Relaxed structures from a DFT study of a Ga dangling bond (backed by two As and one O) near the interface of Al2O3 on Ga-terminated GaAs(001)

They can include metastable forms and reference structures, such as a clean host or a free molecule. Learned potentials proposed many of the starting structures, and made any amorphous part.

A reaction's end (Al56As48Ga56H3O95, charge +1), relaxed in r2SCAN:
258
Lattice="11.3358 0 0 0 11.3358 0 -0.0466 0.1965 31.2178" pbc="T T T"
Ga 8.665 8.702 0.17
Ga 8.168 2.746 0.268
O 1.731 4.085 0.268
Ga 5.8 5.493 0.329
Ga 2.573 8.827 0.253
Ga 0.13 11.26 0.321
Ga 5.274 0.478 0.513
Ga 2.865 2.908 1.004
As 9.816 4.297 1.388
As 1.261 7.155 1.48
As 7.062 7.267 1.481
As 4.103 10.063 1.716
As 9.893 10.066 1.743
As 1.336 1.335 1.922
As 6.972 1.47 1.886
As 4.373 4.449 1.964
Ga 8.46 5.748 2.915
Ga 11.223 2.972 2.991
Ga 2.697 5.851 3.04
Ga 5.612 8.61 3.002
Ga 11.299 8.542 3.051
Ga 8.454 0.05 3.203
Ga 5.706 2.976 3.337
Ga 2.787 11.354 3.304
As 1.332 4.356 4.449
As 9.852 7.133 4.442
As 9.851 1.571 4.508
As 4.168 7.235 4.462
As 7.002 9.963 4.53
As 4.207 1.517 4.614
As 7.14 4.444 4.57
As 1.324 9.929 4.585
Ga 11.264 0.109 5.906
Ga 2.742 2.957 5.933
Ga 5.597 5.815 5.889
Ga 11.273 5.759 5.896
Ga 8.45 8.545 5.903
Ga 5.63 0.085 5.977
Ga 8.481 2.963 5.969
Ga 2.79 8.584 5.97
As 1.343 1.51 7.347
As 4.196 4.38 7.314
As 1.356 7.165 7.348
As 9.857 10.008 7.312
As 7.047 1.535 7.356
As 9.888 4.363 7.372
As 7.014 7.183 7.354
As 4.196 10.013 7.375
Ga 8.467 0.097 8.736
Ga 5.602 2.955 8.742
Ga 2.79 5.774 8.75
Ga 11.288 8.617 8.747
Ga 2.77 0.095 8.765
Ga 11.272 2.924 8.769
Ga 8.436 5.761 8.76
Ga 5.621 8.611 8.778
As 1.373 4.346 10.137
As 4.197 1.521 10.153
As 9.858 1.497 10.192
As 7.023 4.349 10.196
As 4.187 7.205 10.187
As 9.852 7.202 10.153
As 1.363 10.018 10.213
As 7.055 10.04 10.161
Ga 2.749 2.914 11.539
Ga 11.299 5.781 11.514
Ga 5.645 0.124 11.554
Ga 11.286 0.112 11.628
Ga 8.414 2.888 11.606
Ga 5.614 5.804 11.587
Ga 2.791 8.607 11.647
Ga 8.457 8.626 11.577
As 4.153 4.341 12.912
As 9.911 4.332 12.908
As 1.37 1.551 13.039
As 1.333 7.142 13.014
As 7.01 7.266 13.006
As 9.874 10.005 13.037
As 4.264 10.078 13.003
As 6.991 1.491 13.081
Ga 8.501 5.778 14.215
Ga 2.88 0.179 14.403
Ga 5.474 2.961 14.384
Ga 11.282 3.004 14.435
Ga 2.75 5.665 14.373
Ga -0.014 8.611 14.448
Ga 5.625 8.694 14.507
Ga 8.432 11.364 14.47
As 7.013 4.438 15.557
As 4.093 7.174 15.699
As 9.87 1.518 15.798
As 9.854 7.081 15.774
As 1.583 9.983 15.755
As 4.099 1.655 15.975
As 1.375 4.328 15.972
As 7.105 10.011 16.073
Ga 8.174 2.861 16.901
Ga 5.737 5.948 16.929
Ga 0.193 0.177 16.964
Ga 5.732 0.373 17.234
Ga 0.135 6.003 17.273
Ga 8.33 8.133 17.323
Ga 2.754 8.396 17.366
Ga 2.361 2.68 17.602
O 6.923 1.761 17.887
O 6.706 7.331 17.865
O 1 7.64 17.874
H 5.005 5.033 18.017
O 1.241 1.244 18.184
O 11.063 10.44 18.404
O 8.578 3.7 18.476
O 4.229 8.485 18.568
O 4.656 11.194 18.671
O 9.545 8.022 18.832
Al 11.289 8.746 18.826
O 11.167 5.069 18.867
O 2.808 3.756 19.12
H 4.816 5.833 19.141
Al 5.92 7.846 19.439
O 2.045 9.959 19.376
Al 7.457 2.38 19.508
Al 0.998 11.357 19.583
Al 9.935 3.837 19.653
Al 3.701 9.657 19.803
Al 1.223 4.723 20.026
O 4.957 6.332 19.992
Al 5.193 0.54 20.143
O 6.257 3.773 20.083
Al 4.338 3.651 20.195
O 6.895 0.701 20.317
O 9.069 2.267 20.286
O 0.269 3.131 20.291
O 1.9 6.452 20.318
O 7.384 6.915 20.316
O 6.146 9.346 20.424
Al 8.947 7.677 20.531
O 0.011 8.541 20.612
O 4.364 1.992 20.761
Al 7.224 5.209 20.777
O 10.859 11.271 20.781
O 9.011 4.872 20.857
O 1.801 0.922 21.019
Al 3.492 6.606 21.065
O 3.824 8.367 21.148
O 8.777 9.336 21.131
Al 7.384 10.475 21.238
O 4.179 10.85 21.216
O 3.495 4.686 21.346
Al 9.717 1.129 21.363
Al 0.574 7.011 21.439
O 0.294 5.211 21.635
Al 10.444 9.767 21.595
Al 0.881 2.272 21.677
Al 3.329 1.039 21.865
O 9.909 7.083 22.027
O 8.551 0.245 22.239
Al 4.99 9.262 22.238
Al 9.968 5.226 22.399
O 6.719 5.215 22.485
O 10.748 1.882 22.606
O 2.176 2.797 22.795
O 6.453 10.314 22.838
O 3.56 6.525 22.952
O 1.06 7.632 23.033
O 6.02 7.861 23.037
Al 3.082 4.479 23.081
O 6.656 2.114 23.268
O 8.99 3.854 23.306
O 10.78 9.675 23.326
Al 5.407 6.176 23.405
O 3.989 0.818 23.483
Al 7.191 3.807 23.51
O 3.702 9.38 23.607
O 4.698 4.361 23.735
Al 7.651 0.348 23.772
Al 10.644 7.596 23.844
Al 2.645 7.891 23.824
Al 9.827 2.471 24.012
O 10.643 5.798 24.016
Al 7.124 8.858 24.09
O 1.498 0.695 24.253
Al 5.332 1.618 24.3
Al 0.385 10.674 24.477
Al 3.082 10.868 24.5
Al 1.551 2.588 24.616
O 2.063 4.443 24.571
O 8.248 10.18 24.55
O 8.785 7.801 24.673
O 8.762 1.391 24.842
O 11.165 3.091 24.949
O 5.325 6.294 25.147
O 1.754 9.694 25.051
O 6.424 0.488 25.215
O 6.87 4.239 25.171
Al 10.891 4.806 25.408
Al 5.072 4.447 25.53
O 2.328 7.182 25.497
Al 9.479 9.386 25.503
O 4.721 2.632 25.577
O 11.018 8.152 25.582
O 6.121 8.962 25.638
O 10.606 10.78 25.821
Al 2.26 5.457 26.04
O 3.988 11.385 25.964
O 9.419 5.145 26.334
Al 1.327 8.458 26.264
Al 7.8 1.151 26.431
O 2.035 2.3 26.374
Al 5.885 7.352 26.397
Al 5.66 10.527 26.402
Al 8.993 7.106 26.513
Al 3.708 1.721 26.635
Al 7.654 4.582 26.734
O 3.75 4.857 26.69
O 0.641 5.228 26.747
O 7.373 6.52 26.857
O 7.932 2.782 27.041
O 8.882 8.915 27.096
O 4.619 7.243 27.612
Al 10.549 11.093 27.553
O 6.704 11.491 27.618
O 9.094 0.697 27.804
Al 0.871 2.304 27.782
O 6.039 4.538 27.757
O 2.092 9.013 27.778
O 4.837 9.841 27.874
O 0.712 0.558 28.02
O 10.681 3.169 27.992
O 9.976 6.927 28.004
Al 10.416 5.18 28.106
O 4.352 1.669 28.249
Al 4.489 5.553 28.287
Al 9.025 2.644 28.43
Al 3.748 8.54 28.417
O 11.015 9.702 28.506
O 8.613 4.52 28.715
Al 9.662 8.554 28.776
Al 4.813 11.304 28.815
Al 1.421 10.353 28.934
O 1.869 2.848 29.126
O 3.008 5.421 29.136
Al 7.694 11.457 29.232
Al 6.936 4.845 29.272
O 3.013 11.293 29.32
Al 3.133 1.722 29.562
O 0.091 5.338 29.599
O 5.67 6.011 29.729
O 8.432 9.844 29.714
Al 1.709 4.583 29.813
O 8.291 1.85 29.881
O 3.534 8.496 30.097
O 6.016 11.45 30.102
H 10.786 0.963 30.395
O 9.786 7.73 30.476
O 1.164 10.134 30.715
O 6.906 4.216 30.91
O 3.947 1.977 31.076
Ga 10.855 6.266 31.151

A reaction's end (Al56As48Ga56H3O95, charge +1), relaxed in r2SCAN:
258
Lattice="11.3358 0 0 0 11.3358 0 -0.0466 0.1965 31.2178" pbc="T T T"
Ga 8.665 8.702 0.172
Ga 2.572 8.822 0.248
Ga 8.164 2.744 0.268
O 1.741 4.097 0.263
Ga 5.793 5.503 0.333
Ga 0.13 11.258 0.321
Ga 5.27 0.475 0.504
Ga 2.867 2.91 0.995
As 9.817 4.293 1.391
As 1.261 7.152 1.482
As 7.064 7.268 1.489
As 4.104 10.058 1.714
As 9.896 10.063 1.747
As 1.339 1.337 1.919
As 6.969 1.463 1.885
As 4.373 4.446 1.967
Ga 8.463 5.745 2.918
Ga 11.226 2.971 2.993
Ga 2.698 5.849 3.043
Ga 5.613 8.61 3.006
Ga 11.3 8.539 3.055
Ga 8.455 0.049 3.203
Ga 5.708 2.972 3.337
Ga 2.788 11.353 3.301
As 9.855 7.13 4.448
As 9.854 1.568 4.512
As 1.334 4.353 4.454
As 4.17 7.232 4.468
As 7.005 9.962 4.535
As 4.209 1.513 4.617
As 7.143 4.44 4.573
As 1.328 9.928 4.588
Ga 11.268 0.106 5.911
Ga 2.746 2.953 5.937
Ga 5.601 5.811 5.893
Ga 11.277 5.756 5.901
Ga 8.453 8.542 5.908
Ga 5.634 0.083 5.982
Ga 8.485 2.961 5.973
Ga 2.793 8.583 5.975
As 4.202 4.374 7.321
As 9.861 10.005 7.318
As 1.348 1.506 7.355
As 7.052 1.532 7.363
As 9.893 4.359 7.38
As 1.359 7.163 7.356
As 7.018 7.178 7.362
As 4.2 10.011 7.382
Ga 8.473 0.095 8.743
Ga 2.776 0.093 8.775
Ga 5.607 2.949 8.751
Ga 11.279 2.921 8.777
Ga 2.798 5.772 8.754
Ga 8.442 5.757 8.768
Ga 5.624 8.607 8.785
Ga 11.289 8.613 8.755
As 1.382 4.345 10.143
As 4.206 1.514 10.17
As 9.868 1.492 10.203
As 7.028 4.344 10.204
As 4.192 7.202 10.198
As 9.854 7.198 10.166
As 1.369 10.013 10.219
As 7.062 10.037 10.168
Ga 11.312 5.781 11.522
Ga 5.654 0.11 11.571
Ga 11.299 0.107 11.639
Ga 2.759 2.917 11.55
Ga 8.419 2.882 11.611
Ga 5.624 5.802 11.595
Ga 8.46 8.627 11.59
Ga 2.786 8.596 11.657
As 4.163 4.349 12.926
As 9.922 4.326 12.907
As 1.39 1.545 13.047
As 1.339 7.135 13.037
As 7.006 7.271 13.026
As 9.893 9.991 13.049
As 4.26 10.062 13.018
As 7.007 1.477 13.095
Ga 8.54 5.802 14.207
Ga 2.893 0.175 14.426
Ga 5.469 2.94 14.379
Ga 11.299 3.001 14.431
Ga 2.774 5.675 14.403
Ga -0.01 8.599 14.484
Ga 5.573 8.662 14.544
Ga 8.448 11.337 14.479
As 7.045 4.424 15.521
As 9.89 1.504 15.792
As 9.859 7.069 15.824
As 3.937 7.255 15.834
As 1.589 9.985 15.778
As 4.119 1.653 15.988
As 1.374 4.325 15.967
As 7.097 9.992 16.082
Ga 5.841 6.157 16.655
Ga 8.261 2.897 16.901
Ga 0.226 0.198 16.982
Ga 5.812 0.419 17.229
Ga 0.177 5.992 17.328
Ga 8.276 8.116 17.343
Ga 2.374 2.71 17.616
Ga 2.613 8.659 17.727
H 5.312 4.262 17.79
H 4.608 4.543 17.808
O 6.995 1.809 17.869
O 6.711 7.205 17.909
O 0.908 7.697 17.918
O 1.289 1.237 18.203
O 11.179 10.407 18.433
O 8.697 3.726 18.457
O 4.319 8.423 18.591
O 4.779 11.27 18.696
Al 11.107 8.706 18.838
O 11.256 5.09 18.923
O 9.431 8.015 18.878
O 2.868 3.885 18.998
O 2.336 9.991 19.237
Al 7.539 2.428 19.499
Al 5.79 7.623 19.51
Al 1.114 11.293 19.577
Al 10.028 3.883 19.679
Al 4.068 9.762 19.779
O 6.359 3.78 20.044
Al 5.201 0.801 20.134
Al 1.365 4.764 20.143
O 4.865 6.015 20.108
Al 4.358 4.015 20.162
O 6.916 0.775 20.309
O 9.136 2.308 20.292
O 0.35 3.172 20.345
O 1.871 6.603 20.292
O 7.302 6.901 20.372
O 6.086 9.33 20.367
Al 8.847 7.681 20.591
O -0.009 8.61 20.607
O 4.343 2.23 20.748
Al 7.223 5.188 20.793
O 10.889 11.281 20.775
O 9.031 4.917 20.854
O 1.85 0.883 21.015
Al 3.465 6.68 21.028
O 3.901 8.416 21.121
O 8.727 9.362 21.116
Al 7.326 10.503 21.191
O 4.28 11.008 21.192
O 3.056 4.652 21.297
Al 9.733 1.131 21.354
Al 0.563 7.077 21.425
Al 10.393 9.803 21.604
Al 0.895 2.215 21.679
O 0.291 5.292 21.652
Al 3.373 1.167 21.858
O 9.868 7.133 22.046
O 8.556 0.245 22.217
Al 5.013 9.267 22.27
Al 9.975 5.26 22.401
O 6.726 5.193 22.502
O 10.759 1.857 22.617
O 2.162 2.733 22.835
O 6.462 10.321 22.824
O 3.544 6.559 22.904
O 1.04 7.672 23.033
O 6.04 7.864 23.031
Al 2.963 4.478 23.06
O 6.657 2.106 23.258
O 9.004 3.852 23.302
Al 5.378 6.183 23.342
O 10.746 9.686 23.332
O 3.983 0.829 23.48
Al 7.214 3.79 23.506
O 4.615 4.374 23.631
O 3.704 9.392 23.594
Al 7.653 0.34 23.755
Al 10.634 7.616 23.845
Al 2.632 7.907 23.817
Al 9.83 2.46 24.006
O 10.623 5.819 24.029
Al 7.142 8.844 24.096
O 1.482 0.68 24.289
Al 5.332 1.607 24.29
Al 0.372 10.66 24.487
Al 3.07 10.88 24.481
Al 1.527 2.563 24.633
O 2.008 4.441 24.575
O 8.243 10.181 24.558
O 8.766 7.803 24.683
O 8.753 1.389 24.834
O 11.146 3.083 24.965
O 1.754 9.675 25.03
O 5.287 6.285 25.09
O 6.418 0.485 25.21
O 6.812 4.216 25.153
Al 5.003 4.448 25.426
Al 10.865 4.804 25.41
O 4.676 2.64 25.528
O 2.315 7.174 25.487
Al 9.468 9.383 25.519
O 11.007 8.165 25.584
O 6.106 8.952 25.622
O 10.597 10.776 25.835
Al 2.235 5.454 26.043
O 3.98 11.384 25.955
O 9.383 5.131 26.332
Al 1.321 8.453 26.255
Al 7.79 1.145 26.425
O 2.023 2.3 26.387
Al 5.846 7.333 26.354
Al 5.647 10.517 26.389
Al 8.955 7.091 26.515
Al 3.7 1.723 26.62
Al 7.601 4.566 26.717
O 3.747 4.853 26.656
O 0.614 5.232 26.752
O 7.331 6.501 26.822
O 7.921 2.779 27.035
O 8.858 8.903 27.104
O 4.603 7.228 27.591
Al 10.538 11.089 27.566
O 6.685 11.486 27.615
O 9.076 0.688 27.806
Al 0.859 2.297 27.792
O 6.04 4.521 27.793
O 2.084 9.009 27.77
O 4.828 9.83 27.863
O 0.702 0.551 28.03
O 10.67 3.16 27.997
O 9.94 6.913 28.006
Al 10.395 5.171 28.112
O 4.348 1.671 28.233
Al 4.497 5.534 28.27
Al 9.009 2.649 28.431
Al 3.742 8.528 28.407
O 11.004 9.692 28.51
O 8.617 4.51 28.743
Al 9.649 8.546 28.776
Al 4.818 11.303 28.794
Al 1.419 10.347 28.931
O 1.859 2.839 29.135
O 3.009 5.398 29.107
Al 7.687 11.453 29.228
Al 6.941 4.85 29.291
O 3.016 11.288 29.31
Al 3.134 1.717 29.552
O 0.089 5.34 29.596
O 5.67 6.021 29.735
O 8.424 9.841 29.719
Al 1.707 4.579 29.805
O 8.28 1.847 29.882
O 3.519 8.481 30.086
O 6.008 11.446 30.095
H 10.776 0.961 30.402
O 9.782 7.726 30.48
O 1.165 10.135 30.714
O 6.904 4.224 30.929
O 3.945 1.975 31.069
Ga 10.855 6.263 31.15

A reaction's end (Al56As48Ga56H3O95, charge +1), relaxed in r2SCAN:
258
Lattice="11.3358 0 0 0 11.3358 0 -0.0466 0.1965 31.2178" pbc="T T T"
Ga 8.665 8.703 0.185
Ga 2.575 8.818 0.247
Ga 8.159 2.748 0.281
O 1.753 4.115 0.253
Ga 5.781 5.516 0.345
Ga 0.131 11.255 0.323
Ga 5.264 0.478 0.502
Ga 2.868 2.918 0.988
As 9.82 4.293 1.392
As 1.266 7.151 1.484
As 7.066 7.27 1.497
As 4.106 10.058 1.71
As 9.902 10.062 1.752
As 1.344 1.34 1.911
As 6.968 1.455 1.887
As 4.372 4.445 1.976
Ga 8.469 5.743 2.92
Ga 11.231 2.969 2.994
Ga 2.701 5.848 3.05
Ga 5.617 8.613 3.008
Ga 11.308 8.537 3.057
Ga 8.46 0.046 3.207
Ga 5.714 2.968 3.338
Ga 2.792 11.354 3.294
As 9.865 7.125 4.446
As 9.863 1.564 4.51
As 1.341 4.348 4.455
As 4.178 7.231 4.467
As 7.013 9.958 4.537
As 4.217 1.506 4.612
As 7.152 4.435 4.57
As 1.339 9.927 4.584
Ga 11.28 0.102 5.907
Ga 2.759 2.947 5.932
Ga 5.613 5.808 5.888
Ga 11.287 5.752 5.902
Ga 8.464 8.536 5.905
Ga 5.643 0.08 5.981
Ga 8.497 2.958 5.972
Ga 2.804 8.583 5.974
As 1.364 1.499 7.348
As 4.22 4.364 7.311
As 9.877 9.996 7.31
As 7.067 1.526 7.358
As 9.907 4.354 7.379
As 1.375 7.156 7.35
As 7.034 7.17 7.357
As 4.214 10.007 7.38
Ga 8.491 0.086 8.732
Ga 5.628 2.947 8.748
Ga 2.817 5.759 8.741
Ga 2.792 0.089 8.773
Ga 11.299 2.913 8.769
Ga 8.459 5.752 8.768
Ga 5.641 8.599 8.777
Ga 11.306 8.605 8.751
As 1.402 4.337 10.134
As 4.224 1.516 10.162
As 9.892 1.478 10.188
As 7.053 4.336 10.206
As 4.215 7.179 10.18
As 9.876 7.19 10.164
As 1.389 10.002 10.213
As 7.083 10.025 10.153
Ga 5.676 0.105 11.547
Ga 2.782 2.92 11.548
Ga 0 5.769 11.518
Ga 11.316 0.095 11.63
Ga 8.461 2.873 11.601
Ga 5.648 5.796 11.597
Ga 2.81 8.569 11.633
Ga 8.476 8.617 11.585
As 9.963 4.311 12.912
As 4.177 4.354 12.931
As 1.411 1.535 13.033
As 1.363 7.122 13.031
As 7.042 7.256 13.024
As 4.304 10.016 12.964
As 9.912 9.981 13.043
As 7.046 1.464 13.063
Ga 8.553 5.764 14.21
Ga 2.906 0.094 14.334
Ga 5.548 2.957 14.333
Ga 0 2.987 14.447
Ga 2.819 5.71 14.427
Ga 0.003 8.576 14.472
Ga 5.611 8.646 14.534
Ga 8.481 11.343 14.472
As 7.035 4.46 15.529
As 4.218 1.524 15.84
As 9.901 1.518 15.809
As 9.895 7.031 15.823
As 4.042 7.258 15.827
As 1.599 9.97 15.754
As 1.438 4.307 16.006
As 7.149 9.976 16.063
Ga 8.233 2.923 16.881
Ga 5.742 5.976 16.913
Ga 0.235 0.179 16.955
Ga 5.862 0.378 17.23
Ga 8.296 8.083 17.322
Ga 2.527 2.49 17.375
Ga 0.203 5.982 17.359
Ga 2.676 8.594 17.645
O 7.001 1.799 17.873
O 6.736 7.26 17.926
O 0.953 7.678 17.936
H 3.993 4.252 18.025
H 5.237 5.022 18.023
O 1.362 1.218 18.162
O 11.203 10.417 18.433
O 8.693 3.727 18.46
O 3.558 3.631 18.653
O 4.315 8.339 18.664
O 4.794 11.253 18.689
Al 11.157 8.712 18.842
O 9.479 8.02 18.869
O 11.246 5.13 18.996
O 2.351 9.976 19.2
Al 7.554 2.417 19.49
Al 5.858 7.623 19.518
Al 1.152 11.282 19.546
Al 10.011 3.872 19.68
Al 4.052 9.74 19.776
Al 5.213 0.783 20.132
O 6.417 3.764 20.121
Al 4.513 3.976 20.234
O 6.929 0.756 20.307
O 9.15 2.299 20.282
Al 1.198 4.859 20.343
O 4.901 6.013 20.294
O 0.362 3.206 20.372
O 1.807 6.627 20.371
O 7.358 6.894 20.38
O 6.079 9.307 20.394
Al 8.886 7.708 20.569
O -0.006 8.651 20.627
O 4.395 2.208 20.814
Al 7.273 5.193 20.824
O 10.902 11.312 20.778
O 9.065 4.896 20.893
O 1.873 0.886 20.983
Al 3.44 6.764 21
O 2.941 4.516 21.124
O 8.733 9.378 21.11
O 3.821 8.475 21.164
Al 7.323 10.495 21.199
O 4.287 10.995 21.189
Al 9.725 1.135 21.364
Al 0.504 7.14 21.503
Al 10.39 9.844 21.615
Al 0.895 2.185 21.675
O 0.278 5.323 21.802
Al 3.381 1.148 21.862
O 9.882 7.149 22.046
O 8.557 0.243 22.231
Al 4.981 9.297 22.275
O 6.78 5.211 22.53
Al 9.933 5.272 22.467
O 10.751 1.869 22.619
O 2.153 2.719 22.828
O 3.467 6.509 22.845
O 6.453 10.325 22.833
Al 2.92 4.479 22.965
O 6.006 7.873 23.007
O 1.006 7.706 23.094
O 6.647 2.091 23.259
O 8.991 3.849 23.343
Al 5.363 6.179 23.261
O 10.728 9.716 23.345
O 3.969 0.786 23.479
Al 7.2 3.776 23.517
O 4.6 4.367 23.497
O 3.683 9.373 23.629
Al 7.646 0.35 23.767
Al 2.623 7.88 23.822
Al 10.602 7.644 23.896
Al 9.832 2.456 24.022
O 10.562 5.85 24.083
Al 7.116 8.855 24.084
O 1.462 0.693 24.294
Al 5.311 1.583 24.279
O 2.039 4.446 24.543
Al 0.349 10.677 24.515
Al 3.045 10.871 24.504
Al 1.53 2.582 24.631
O 8.217 10.189 24.575
O 8.749 7.819 24.686
O 8.743 1.395 24.847
O 11.146 3.103 24.964
O 5.216 6.281 25.012
O 6.738 4.195 25.149
O 1.728 9.706 25.078
O 6.403 0.494 25.221
Al 4.926 4.447 25.324
Al 10.818 4.807 25.442
O 4.596 2.646 25.454
O 2.3 7.177 25.492
O 10.985 8.193 25.616
O 6.069 8.947 25.6
Al 9.435 9.397 25.55
O 10.559 10.795 25.852
Al 2.221 5.448 26.032
O 3.97 11.392 25.961
Al 5.786 7.316 26.294
Al 1.308 8.458 26.272
Al 7.777 1.147 26.439
O 2.004 2.314 26.391
O 9.334 5.116 26.359
Al 5.634 10.512 26.391
Al 8.901 7.088 26.528
Al 3.681 1.735 26.611
O 3.749 4.849 26.628
Al 7.535 4.555 26.706
O 0.601 5.234 26.744
O 7.271 6.485 26.762
O 7.9 2.783 27.045
O 8.811 8.895 27.119
O 4.586 7.219 27.57
Al 10.526 11.103 27.583
O 6.674 11.479 27.617
O 9.059 0.695 27.819
Al 0.845 2.304 27.797
O 6.039 4.509 27.832
O 2.076 9.001 27.787
O 4.817 9.825 27.862
O 0.694 0.556 28.036
O 10.652 3.161 28.002
O 9.887 6.906 28.016
Al 10.348 5.166 28.144
O 4.341 1.679 28.219
Al 4.501 5.525 28.261
Al 8.99 2.653 28.446
Al 3.739 8.517 28.41
O 10.988 9.69 28.505
O 8.618 4.502 28.797
Al 9.628 8.548 28.786
Al 4.808 11.304 28.786
Al 1.414 10.347 28.932
O 1.85 2.844 29.135
O 2.998 5.398 29.072
Al 7.674 11.453 29.239
Al 6.935 4.847 29.323
O 3.01 11.296 29.303
Al 3.131 1.726 29.545
O 0.082 5.35 29.595
O 5.662 6.028 29.744
O 8.416 9.843 29.729
Al 1.702 4.589 29.795
O 8.263 1.845 29.893
O 3.529 8.474 30.091
O 5.994 11.448 30.091
H 10.772 0.95 30.4
O 9.782 7.731 30.486
O 1.165 10.13 30.711
O 6.887 4.225 30.959
O 3.946 1.982 31.06
Ga 10.856 6.267 31.159
